Relaxed structures: Fm-3m Al(111) on Pna21 MgSiN2(100)

14 cells of Al(111) on 3 of MgSiN2(100), with [1-21] along [001]; the film is strained by +2.1% and −1.8% in the plane and +0.1% along its normal. The learned potential PET-MAD placed the film on the substrate, for up to three pairs of terminations. DFT then relaxed up to 6 Å on each side of the interface, with the rest of the substrate held and the rest of the film rigid, and the same atoms of each slab alone.

The strained slab of Fm-3m Al(111) alone (Al84), relaxed in r2SCAN+rVV10:
84
Lattice="4.9739 0 0 0 19.3358 0 0 0 25.6" pbc="T T F"
Al 2.871 0.951 7.04
Al 0.384 2.332 7.04
Al 2.871 3.713 7.04
Al 0.384 5.094 7.04
Al 2.871 6.475 7.04
Al 0.384 7.856 7.04
Al 2.871 9.237 7.04
Al 0.384 10.618 7.04
Al 2.871 12 7.04
Al 0.384 13.381 7.04
Al 2.871 14.762 7.04
Al 0.384 16.143 7.04
Al 2.871 17.524 7.04
Al 0.384 18.905 7.04
Al 1.226 0.958 9.357
Al 3.713 2.339 9.357
Al 1.226 3.72 9.357
Al 3.713 5.101 9.357
Al 1.226 6.482 9.357
Al 3.713 7.863 9.357
Al 1.226 9.244 9.357
Al 3.713 10.626 9.357
Al 1.226 12.007 9.357
Al 3.713 13.388 9.357
Al 1.226 14.769 9.357
Al 3.713 16.15 9.357
Al 1.226 17.531 9.357
Al 3.713 18.912 9.357
Al 4.564 0.962 11.65
Al 2.077 2.343 11.65
Al 4.564 3.724 11.65
Al 2.077 5.105 11.65
Al 4.564 6.487 11.65
Al 2.077 7.868 11.65
Al 4.564 9.249 11.65
Al 2.077 10.63 11.65
Al 4.564 12.011 11.65
Al 2.077 13.392 11.65
Al 4.564 14.773 11.65
Al 2.077 16.154 11.65
Al 4.564 17.536 11.65
Al 2.077 18.917 11.65
Al 2.906 0.962 13.949
Al 0.419 2.343 13.949
Al 2.906 3.724 13.949
Al 0.419 5.105 13.949
Al 2.906 6.487 13.949
Al 0.419 7.868 13.949
Al 2.906 9.249 13.949
Al 0.419 10.63 13.949
Al 2.906 12.011 13.949
Al 0.419 13.392 13.949
Al 2.906 14.773 13.949
Al 0.419 16.154 13.949
Al 2.906 17.536 13.949
Al 0.419 18.917 13.949
Al 1.269 0.957 16.243
Al 3.756 2.338 16.243
Al 1.269 3.72 16.243
Al 3.756 5.101 16.243
Al 1.269 6.482 16.243
Al 3.756 7.863 16.243
Al 1.269 9.244 16.243
Al 3.756 10.625 16.243
Al 1.269 12.006 16.243
Al 3.756 13.387 16.243
Al 1.269 14.769 16.243
Al 3.756 16.15 16.243
Al 1.269 17.531 16.243
Al 3.756 18.912 16.243
Al 4.599 0.951 18.56
Al 2.112 2.332 18.56
Al 4.599 3.713 18.56
Al 2.112 5.094 18.56
Al 4.599 6.475 18.56
Al 2.112 7.857 18.56
Al 4.599 9.238 18.56
Al 2.112 10.619 18.56
Al 4.599 12 18.56
Al 2.112 13.381 18.56
Al 4.599 14.762 18.56
Al 2.112 16.143 18.56
Al 4.599 17.524 18.56
Al 2.112 18.906 18.56
